Relaxed structures: In0.875Ga0.125As/In0.0625Al0.9375As0.5625Sb0.4375 on GaSb(001)

Each layer is strained to the substrate's lattice, and an alloy is one quasirandom cell.

A superlattice of the two layers (Al22As39Ga3In23Sb9), relaxed in r2SCAN:
96
Lattice="8.6394 0 0 0 8.6394 0 0 0 34.9146" pbc="T T T"
In 4.345 0.017 0.648
In 8.615 0.085 0.7
In 0.005 4.239 0.672
Ga 4.32 4.303 0.664
As 2.264 4.291 2.098
As 6.38 4.3 2.085
As 2.173 0.031 2.163
As 6.466 0.023 2.201
In 2.173 6.467 3.622
In 6.464 6.453 3.634
In 2.196 2.175 3.709
In 6.443 2.19 3.687
As 0 6.468 5.136
As 8.621 2.17 5.191
As 4.317 6.477 5.162
As 4.337 2.162 5.257
In 8.614 4.343 6.698
In 4.34 4.354 6.721
In 4.341 8.604 6.722
In 8.611 8.613 6.703
As 2.152 4.323 8.177
As 2.16 8.636 8.2
As 6.482 4.42 8.273
As 6.469 8.531 8.296
In 2.175 2.175 9.696
In 6.464 2.169 9.705
In 2.169 6.464 9.698
Ga 6.462 6.458 9.71
As 8.541 6.479 11.089
As 0.004 2.154 11.184
As 4.316 2.247 11.247
As 4.408 6.391 11.16
Ga 4.339 4.338 12.606
In 8.618 4.345 12.643
In 4.324 8.617 12.647
In 8.63 8.608 12.652
As 2.277 4.351 14.022
As 6.359 4.329 14.056
As 2.159 8.614 14.171
As 6.476 8.631 14.156
In 2.194 2.212 15.599
In 6.448 2.183 15.6
In 6.426 6.457 15.631
In 2.211 6.43 15.665
As 8.628 2.275 17.09
As 8.617 6.362 17.107
As 4.334 2.154 17.184
As 4.339 6.484 17.256
Al 4.331 0.03 18.525
In 8.634 -0.001 18.499
Al 4.416 4.288 18.49
Al 8.53 4.316 18.496
As 2.267 0.021 19.92
As 6.378 0.016 19.929
Sb 2.164 4.307 19.919
As 6.462 4.299 19.926
Al 6.377 6.5 21.219
Al 6.457 2.131 21.282
Al 2.277 6.6 21.292
Al 2.181 2.048 21.353
As 8.625 2.087 22.629
As 4.335 2.117 22.652
As 4.343 6.529 22.667
Sb 8.63 6.524 22.682
Al 4.323 4.313 23.882
Al 0.003 4.175 23.988
Al 4.338 0.019 24.063
Al 8.626 0.118 24.167
As 6.445 0.05 25.449
As 2.198 0.047 25.457
Sb 2.206 4.286 25.467
Sb 6.44 4.286 25.467
Al 2.183 6.598 26.845
Al 6.459 6.617 26.819
Al 6.351 2.036 26.939
Al 2.299 2.053 26.961
Sb 8.627 2.169 28.342
Sb 8.622 6.47 28.342
As 4.343 2.083 28.41
Sb 4.338 6.536 28.411
Al 4.418 4.193 29.757
Al 4.333 0.11 29.946
Al 8.515 4.314 29.882
In 8.638 0.003 30.092
Sb 2.192 4.294 31.239
As 6.421 4.283 31.259
As 2.327 0.044 31.431
As 6.32 0.031 31.438
Al 6.315 6.441 32.621
Al 6.432 2.194 32.72
Al 2.339 6.541 32.692
Al 2.202 2.119 32.796
As 8.62 2.149 33.979
Sb 8.63 6.493 33.953
As 4.336 2.269 34.121
As 4.343 6.375 34.14
